Relaxed crystal structures

SrLaCuGaO5 (Cm), relaxed in r2SCAN:
{"group": "Im", "cell": {"a": 5.538, "b": 16.534, "c": 5.326, "beta": 90.14}, "sites": [["La", "4b", 0.02, 0.1469, 0.495], ["Sr", "4b", 0.4858, 0.1399, 0.9968], ["Cu", "4b", 0.0037, 0.2501, -0.0025], ["Ga", "2a", 0.927, 0, 0.9632], ["Ga", "2a", 0.5604, 0, 0.4555], ["O", "4b", 0.2552, 0.2562, 0.2461], ["O", "4b", 0.2513, 0.2548, 0.7463], ["O", "4b", 0.0453, 0.1002, 0.0327], ["O", "4b", 0.4297, 0.0985, 0.5241], ["O", "2a", 0.8745, 0, 0.6052], ["O", "2a", 0.6179, 0, 0.1078]]}

CaLaCuGaO5 (Cm), relaxed in r2SCAN:
{"group": "Im", "cell": {"a": 5.514, "b": 16.072, "c": 5.289, "beta": 90.2}, "sites": [["La", "4b", 0.02, 0.1463, 0.495], ["Ca", "4b", 0.4751, 0.1413, 0.9881], ["Cu", "4b", 0.0004, 0.2508, -0.0034], ["Ga", "2a", 0.9347, 0, 0.9665], ["Ga", "2a", 0.5618, 0, 0.4605], ["O", "4b", 0.2515, 0.2585, 0.2467], ["O", "4b", 0.2456, 0.2591, 0.7432], ["O", "4b", 0.0731, 0.0997, 0.0374], ["O", "4b", 0.4357, 0.0999, 0.5475], ["O", "2a", 0.8803, 0, 0.6073], ["O", "2a", 0.6205, 0, 0.1077]]}

KLaVO4 (P4/nmm), relaxed in r2SCAN:
{"group": "P4/nmm", "origin": 2, "cell": {"a": 3.851, "c": 13.063}, "sites": [["K", "2c", 0.25, 0.25, 0.6008], ["La", "2c", 0.25, 0.25, 0.8916], ["V", "2c", 0.25, 0.25, 0.2581], ["O", "4f", 0.75, 0.25, 0.2307], ["O", "2c", 0.25, 0.25, 0.0742], ["O", "2c", 0.25, 0.25, 0.3869]]}

KNaLa2V2O8 (P4mm), relaxed in r2SCAN:
{"group": "P4mm", "cell": {"a": 3.809, "c": 12.979}, "sites": [["K", "1b", 0.5, 0.5, 0.4017], ["Na", "1a", 0, 0, 0.6084], ["La", "1b", 0.5, 0.5, 0.1062], ["La", "1a", 0, 0, 0.8861], ["V", "1a", 0, 0, 0.2631], ["V", "1b", 0.5, 0.5, 0.7302], ["O", "2c", 0.5, 0, 0.2314], ["O", "2c", 0.5, 0, 0.7587], ["O", "1a", 0, 0, 0.0687], ["O", "1b", 0.5, 0.5, 0.9201], ["O", "1a", 0, 0, 0.3923], ["O", "1b", 0.5, 0.5, 0.601]]}

KNaLa2V2O8 (P4mm), relaxed in SCAN:
{"group": "P4mm", "cell": {"a": 3.806, "c": 12.924}, "sites": [["K", "1b", 0.5, 0.5, 0.4017], ["Na", "1a", 0, 0, 0.6076], ["La", "1b", 0.5, 0.5, 0.1064], ["La", "1a", 0, 0, 0.8863], ["V", "1a", 0, 0, 0.2636], ["V", "1b", 0.5, 0.5, 0.7302], ["O", "2c", 0.5, 0, 0.2318], ["O", "2c", 0.5, 0, 0.7588], ["O", "1a", 0, 0, 0.0687], ["O", "1b", 0.5, 0.5, 0.9207], ["O", "1a", 0, 0, 0.3932], ["O", "1b", 0.5, 0.5, 0.6007]]}

KNaLa2TiVO8 (P4mm), relaxed in r2SCAN:
{"group": "P4mm", "cell": {"a": 3.806, "c": 13.109}, "sites": [["K", "1b", 0.5, 0.5, 0.4142], ["Na", "1a", 0, 0, 0.6066], ["La", "1b", 0.5, 0.5, 0.1096], ["La", "1a", 0, 0, 0.8915], ["Ti", "1a", 0, 0, 0.2717], ["V", "1b", 0.5, 0.5, 0.7368], ["O", "2c", 0.5, 0, 0.2382], ["O", "2c", 0.5, 0, 0.7667], ["O", "1a", 0, 0, 0.073], ["O", "1b", 0.5, 0.5, 0.9286], ["O", "1a", 0, 0, 0.4047], ["O", "1b", 0.5, 0.5, 0.6093]]}

NaLaVO4 (P4/nmm), relaxed in r2SCAN:
{"group": "P4/nmm", "origin": 2, "cell": {"a": 3.769, "c": 12.595}, "sites": [["Na", "2c", 0.25, 0.25, 0.5963], ["La", "2c", 0.25, 0.25, 0.8857], ["V", "2c", 0.25, 0.25, 0.2809], ["O", "4f", 0.75, 0.25, 0.2474], ["O", "2c", 0.25, 0.25, 0.0761], ["O", "2c", 0.25, 0.25, 0.4135]]}

KNaLa2V2O8 (P4/nmm), relaxed in r2SCAN:
{"group": "P4/nmm", "origin": 2, "cell": {"a": 3.813, "c": 25.637}, "sites": [["K", "2c", 0.25, 0.25, 0.9486], ["Na", "2c", 0.25, 0.25, 0.4526], ["La", "2c", 0.25, 0.25, 0.7979], ["La", "2c", 0.25, 0.25, 0.3134], ["V", "2c", 0.25, 0.25, 0.1236], ["V", "2c", 0.25, 0.25, 0.6073], ["O", "4f", 0.75, 0.25, 0.1386], ["O", "4f", 0.75, 0.25, 0.3775], ["O", "2c", 0.25, 0.25, 0.0579], ["O", "2c", 0.25, 0.25, 0.2202], ["O", "2c", 0.25, 0.25, 0.7046], ["O", "2c", 0.25, 0.25, 0.5422]]}

KNaLa2V2O8 (P21/m), relaxed in r2SCAN:
{"group": "P2_1/m", "cell": {"a": 7.234, "b": 5.845, "c": 9.843, "beta": 91.52}, "sites": [["K", "2e", 0.6423, 0.25, 0.42], ["Na", "2e", 0.1672, 0.25, 0.0415], ["La", "2e", 1.0026, 0.25, 0.6992], ["La", "2e", 0.5097, 0.25, 0.8057], ["V", "2e", 0.221, 0.25, 0.4128], ["V", "2e", 0.7283, 0.25, 0.0865], ["O", "2e", 0.9857, 0.25, 0.4476], ["O", "2e", 0.4849, 0.25, 0.0592], ["O", "2e", 0.319, 0.25, 0.5818], ["O", "2e", 0.847, 0.25, 0.9292], ["O", "4f", 0.284, 0.9994, 0.3194], ["O", "4f", 0.7784, 0.9888, 0.1717]]}

KNaLa2V2O8 (P21/m), relaxed in r2SCAN:
{"group": "P2_1/m", "cell": {"a": 7.582, "b": 3.796, "c": 12.963, "beta": 90.26}, "sites": [["Na", "2e", 0.382, 0.75, 0.402], ["K", "2e", 0.8774, 0.75, 0.4038], ["La", "2e", 0.3761, 0.75, 0.1099], ["La", "2e", 0.8752, 0.75, 0.1111], ["V", "2e", 0.1308, 0.25, 0.2667], ["V", "2e", 0.6229, 0.25, 0.2714], ["O", "2e", 0.1503, 0.25, 0.3957], ["O", "2e", 0.6072, 0.25, 0.401], ["O", "2e", 0.1207, 0.25, 0.0751], ["O", "2e", 0.6309, 0.25, 0.0737], ["O", "2e", 0.3782, 0.25, 0.2318], ["O", "2e", 0.8757, 0.25, 0.2432], ["O", "2e", 0.1278, 0.75, 0.2365], ["O", "2e", 0.625, 0.75, 0.2399]]}
